Relaxed structures: amorphous Ti90Si10 oxide

A learned potential made each cell by melting and quenching, and DFT then relaxed it at 0 K.

A cell of the glass, with its volume free (O68Si4Ti30), relaxed in r2SCAN+rVV10:
102
Lattice="10.6571 0 0 0 10.6571 0 0 0 10.6571" pbc="T T T"
Ti 3.914 2.989 0.003
O 1.239 5.948 0.043
O 9.384 9.822 0.076
O 7.464 4.063 0.213
O 3.824 4.942 0.185
O 6.403 0.357 0.346
O 3.483 7.658 0.275
Ti 1.707 7.99 0.331
O 8.867 6.798 0.635
O 0.567 1.498 0.723
Ti 6.962 2.398 0.681
O 1.339 9.822 0.803
O 10.15 3.914 1.041
Ti 4.681 6.403 1.081
Ti 10.607 5.672 1.443
O 6.258 8.065 1.366
Ti 10.112 0.064 1.522
O 5.071 2.943 1.588
O 2.671 2.79 1.658
Ti 6.534 9.835 1.763
O 0.732 7.513 1.879
O 6.254 5.697 2.058
Ti 7.583 6.817 2.172
Ti 0.695 2.78 2.342
O 8.228 10.063 2.334
O 9.815 1.599 2.54
O 7.363 2.273 2.496
O 3.639 6.455 2.557
Si 3.904 2.854 2.746
O 1.12 4.832 2.685
O 9.31 5.926 2.953
O 10.5 9.863 3.063
O 5.58 10.26 3.225
Ti 0.775 8.333 3.606
O 4.131 1.615 3.709
O 3.69 4.092 3.749
O 7.656 7.894 3.736
O 1.498 2.03 3.771
O 2.461 8.852 3.794
Ti 8.543 2.273 3.859
O 10.066 3.483 3.942
Ti 2.702 5.604 3.851
Ti 8.779 9.454 4.178
Si 4.92 0.452 4.446
Ti 10.3 5.275 4.41
O 0.976 6.659 4.364
O 5.123 8.055 4.686
O 8.712 0.642 4.836
O 10.037 8.467 4.92
O 7.704 3.09 5.293
O 1.434 4.648 5.345
O 6.663 5.79 5.297
Ti 3.446 8.585 5.279
O 6.073 1.009 5.446
Ti 1.345 2.841 5.396
O 3.307 6.449 5.4
O 3.936 10.308 5.439
Ti 6.587 7.6 5.463
O 7.592 9.327 5.816
O 9.397 5.273 6
Ti 6.657 4.244 6.186
Ti 7.462 0.378 6.366
O 4.995 3.579 6.442
O 2.668 2.422 6.488
O 10.589 2.463 6.457
O 2.244 8.335 6.679
O 0.508 10.507 6.7
Ti 2.037 6.369 6.806
O 0.257 7.129 7.209
O 6.061 7.716 7.274
Si 10.478 1.147 7.358
Si 3.972 2.751 7.374
O 8.864 1.035 7.595
Ti 10.004 5.534 7.685
O 4.476 1.283 7.819
Ti 0.675 8.974 7.753
O 1.118 4.951 7.883
O 7.093 4.458 7.958
O 6.766 0.223 8.216
O 3.067 6.359 8.291
O 9.499 9.369 8.326
O 3.598 3.598 8.727
O 8.726 6.587 8.663
O 0.354 1.354 8.902
O 1.885 9.829 8.897
O 9.526 4.196 9.04
Ti 5.906 8.036 9.007
Ti 8.356 0.045 9.276
Ti 5.152 0.532 9.297
O 4.765 9.411 9.316
Ti 2.348 5.054 9.422
Ti 7.534 5.226 9.481
O 0.404 7.972 9.615
O 7.454 8.838 9.609
Ti 9.21 8.044 9.826
O 5.566 2.431 9.95
O 6.072 6.368 9.893
O 1.471 3.445 9.992
Ti 1.72 0.449 10.126
Ti 10.378 2.943 10.056
O 3.421 1.111 10.294
O 8.577 1.667 10.324

A cell of the glass, with its volume free (O68Si4Ti30), relaxed in r2SCAN+rVV10:
102
Lattice="10.6169 0 0 0 10.6169 0 0 0 10.6169" pbc="T T T"
O 7.089 4.373 0.002
O 6.819 10.225 0.018
O 2.062 6.049 0.13
O 4.459 4.658 0.172
O 1.315 9.413 0.154
Ti 9.929 2.347 0.614
O 5.7 2.061 0.726
O 8.745 6.156 0.709
Ti 9.61 7.91 0.652
O 8.283 1.435 1.239
O 7.732 8.213 1.241
Ti 2.701 9.994 1.244
Ti 7.066 2.946 1.448
O 3.157 1.217 1.522
O 2.116 3.949 1.532
O 3.875 8.678 1.585
Ti 7.869 10.185 1.566
O 0.539 1.855 1.721
O 9.654 9.498 1.842
O 8.935 3.655 1.921
O 0.348 7.358 1.898
Ti 1.526 5.818 1.997
Ti 7.282 6.588 2.036
O 6.605 4.711 2.387
Ti 2.162 2.284 2.607
O 5.638 7.09 2.56
O 3.037 6.422 2.686
Si 4.135 7.617 2.758
O 1.686 9.721 2.752
O 6.872 10.376 3.023
O 6.247 2.528 3.305
O 0.564 5.008 3.346
Ti 0.222 8.791 3.299
O 8.203 6.795 3.569
O 3.184 3.338 3.748
Ti 9.519 4.211 3.662
Si 6.354 4.093 3.875
O 4.123 0.542 4.082
Ti 5.865 0.851 4.136
O 1.497 1.452 4.207
O 3.983 8.323 4.202
O 10.011 2.67 4.295
O 9.297 9.305 4.438
O 0.508 7.405 4.503
O 7.77 4.165 4.632
O 5.208 4.733 4.747
Ti 7.897 7.849 5.083
Ti 2.621 0.279 5.195
Ti 3.46 4.311 5.201
O 1.251 9.628 5.238
O 2.67 5.906 5.308
O 6.326 8.843 5.341
O 9.736 5.214 5.413
Ti 0.852 5.973 5.525
Si 4.714 8.515 5.619
O 6.179 1.311 5.817
Ti 0.42 2.279 5.785
O 1.505 3.815 6.025
Ti 10.287 9.582 6.071
O 7.26 6.445 6.237
O 3.868 9.697 6.386
O 2.267 1.432 6.507
Ti 8.285 4.614 6.538
O 9.108 8.064 6.458
O 10.148 0.701 6.569
O 4.702 7.205 6.555
O 9.286 3.026 6.736
O 4.025 3.267 6.747
O 6.815 3.684 7.067
Ti 5.551 2.374 7.232
O 0.668 6.537 7.318
Ti 6.126 7.076 7.687
Ti 2.247 2.977 7.793
O 0.162 8.98 7.842
O 0.599 2.506 8.026
O 7.967 0.448 8.168
Ti 9.267 1.814 8.191
O 8.939 5.466 8.247
O 4.811 0.871 8.293
Ti 9.56 7.514 8.253
O 5.65 8.885 8.385
Ti 3.735 9.643 8.439
O 2.121 10.524 8.47
O 2.363 4.801 8.582
O 7.727 7.735 8.57
O 2.92 7.933 8.694
O 5.73 5.725 8.78
Ti 1.746 6.588 8.888
O 5.455 3.031 9.061
Ti 7.313 9.61 9.058
Ti 0.576 10.109 9.306
O 8.681 2.956 9.472
O 2.914 2.539 9.625
O 10.596 6.936 9.733
O 10.268 1.027 9.78
Si 5.707 4.46 9.769
O 9.276 9.066 9.772
Ti 9.051 4.81 9.981
Ti 4.464 1.486 10.051
O 3.93 10.322 10.233
Ti 2.727 4.3 10.467
O 10.602 4.051 10.55
